Relaxed surfaces of MnCo5Ge2 (P4/mmm)

Miller indices refer to the conventional cell with roughly a = 4.0 Å, c = 5.7 Å. A slab's termination, or an adsorbate's site, needn't be the most stable one. Unless it was free, the lattice is the bulk crystal's, which may come from another functional.

A (100) slab (10 Co, 4 Ge and 2 Mn atoms, net moment 19.6 μB), relaxed in RPBE with the first 8 atoms held:
16
Lattice="4.0661 0 0 0 5.7998 0 0 0 20.3791" pbc="T T F"
Ge 0 2.9 5.746
Mn 0 0 5.819
Co 2.033 1.538 6.017
Co 2.033 4.261 6.017
Ge 2.033 0 7.923
Co 0 1.478 7.923
Co 2.033 2.9 7.923
Co 0 4.322 7.923
Ge 0 2.9 9.945
Mn 0 0 9.966
Co 2.033 1.462 9.962
Co 2.033 4.337 9.962
Co 0 1.49 11.928
Co 2.033 2.9 11.938
Co 0 4.31 11.928
Ge 2.033 0 12.065

A (100) slab with H added as an adsorbate (20 Co, 8 Ge, 1 H and 4 Mn atoms, net moment 38.6 μB), relaxed in RPBE with the first 16 atoms held:
33
Lattice="4.0661 5.7998 0 -4.0661 5.7998 0 0 0 20.3791" pbc="T T F"
Ge -2.033 5.8 5.824
Ge 2.033 5.8 5.824
Co -2.033 2.9 5.936
Co 2.033 2.9 5.936
Co 0 1.485 5.951
Co 0 4.314 5.951
Co 0 7.285 5.951
Co 0 10.114 5.951
Mn 0 0 7.923
Ge 0 2.9 7.923
Co -2.033 4.322 7.923
Co 2.033 4.322 7.923
Mn 0 5.8 7.923
Co -2.033 7.278 7.923
Co 2.033 7.278 7.923
Ge 0 8.7 7.923
Co -2.034 2.911 9.925
Ge -2.034 5.8 9.936
Co -2.034 8.689 9.925
Co 0 1.487 9.974
Co -0.003 4.312 9.974
Ge 2.032 5.8 9.988
Co -0.003 7.287 9.974
Co 0 10.112 9.974
Co 2.03 4.214 11.856
Co -2.037 4.312 11.879
Co -2.037 7.288 11.879
Co 2.03 7.385 11.856
Ge -0.003 2.9 12.137
Mn 0.021 5.8 12.103
Mn 4.04 5.8 12.103
Ge -0.003 8.7 12.137
H -2.068 5.8 12.809

A (100) slab with H added as an adsorbate (20 Co, 8 Ge, 1 H and 4 Mn atoms, net moment 38.6 μB), relaxed in RPBE with the first 16 atoms held:
33
Lattice="4.0661 5.7998 0 -4.0661 5.7998 0 0 0 20.3791" pbc="T T F"
Ge 0 2.9 5.746
Ge 0 8.7 5.746
Mn 0 0 5.819
Mn 0 5.8 5.819
Co -2.033 4.261 6.017
Co 2.033 4.261 6.017
Co -2.033 7.338 6.017
Co 2.033 7.338 6.017
Co 0 1.478 7.923
Co -2.033 2.9 7.923
Co 2.033 2.9 7.923
Co 0 4.322 7.923
Ge -2.033 5.8 7.923
Ge 2.033 5.8 7.923
Co 0 7.278 7.923
Co 0 10.121 7.923
Ge -0.002 2.9 9.927
Ge 0.004 8.7 9.941
Mn -0.002 0.009 9.966
Co -2.037 4.33 9.968
Co 2.032 4.332 9.962
Mn -0.002 5.791 9.966
Co -2.034 7.268 9.962
Co 2.029 7.269 9.968
Co 0.007 1.501 11.933
Co 0.007 4.298 11.933
Co -0.001 7.286 11.918
Co -0.001 10.113 11.918
Ge -2.034 5.8 12.041
Ge 2.032 5.799 12.041
Co -1.996 8.7 11.956
Co 2.005 8.7 12.018
H -0.519 2.9 12.871

A (100) slab with N added as an adsorbate (20 Co, 8 Ge, 4 Mn and 1 N atoms, net moment 36.9 μB), relaxed in RPBE with the first 16 atoms held:
33
Lattice="4.0661 5.7998 0 -4.0661 5.7998 0 0 0 20.3791" pbc="T T F"
Ge -2.033 5.8 5.824
Ge 2.033 5.8 5.824
Co -2.033 2.9 5.936
Co 2.033 2.9 5.936
Co 0 1.485 5.951
Co 0 4.314 5.951
Co 0 7.285 5.951
Co 0 10.114 5.951
Mn 0 0 7.923
Ge 0 2.9 7.923
Co -2.033 4.322 7.923
Co 2.033 4.322 7.923
Mn 0 5.8 7.923
Co -2.033 7.278 7.923
Co 2.033 7.278 7.923
Ge 0 8.7 7.923
Co 2.033 2.974 9.937
Ge -2.033 5.8 9.895
Co 2.033 8.625 9.937
Co 0.051 1.472 9.998
Co -0.051 4.328 9.998
Ge 2.033 5.8 9.953
Co -0.051 7.272 9.998
Co 0.051 10.127 9.998
Co -2.033 4.149 11.949
Co 2.033 4.357 11.873
Co 2.033 7.243 11.873
Co -2.033 7.45 11.949
Ge 0 2.9 12.103
Ge 0 8.7 12.103
Mn -3.966 5.8 12.165
Mn -0.101 5.8 12.165
N -2.033 5.8 12.678

A (100) slab (20 Co, 8 Ge and 4 Mn atoms, net moment 39 μB), relaxed in RPBE with the first 16 atoms held:
32
Lattice="4.0661 5.7998 0 -4.0661 5.7998 0 0 0 20.3791" pbc="T T F"
Ge -2.033 5.8 5.824
Ge 2.033 5.8 5.824
Co -2.033 2.9 5.936
Co 2.033 2.9 5.936
Co 0 1.485 5.951
Co 0 4.314 5.951
Co 0 7.285 5.951
Co 0 10.114 5.951
Mn 0 0 7.923
Ge 0 2.9 7.923
Co -2.033 4.322 7.923
Co 2.033 4.322 7.923
Mn 0 5.8 7.923
Co -2.033 7.278 7.923
Co 2.033 7.278 7.923
Ge 0 8.7 7.923
Co -2.033 2.899 9.929
Co 2.033 2.901 9.929
Co -0.001 1.492 9.97
Co 0.001 4.308 9.97
Ge -2.033 5.8 9.967
Ge 2.033 5.8 9.969
Co 0.001 7.292 9.97
Co -0.001 10.107 9.97
Co -2.033 4.249 11.858
Co 2.033 4.252 11.861
Co 2.033 7.348 11.861
Co -2.033 7.35 11.858
Mn -0.001 0 12.063
Ge 0 2.9 12.141
Mn 0.001 5.8 12.063
Ge 0 8.7 12.141
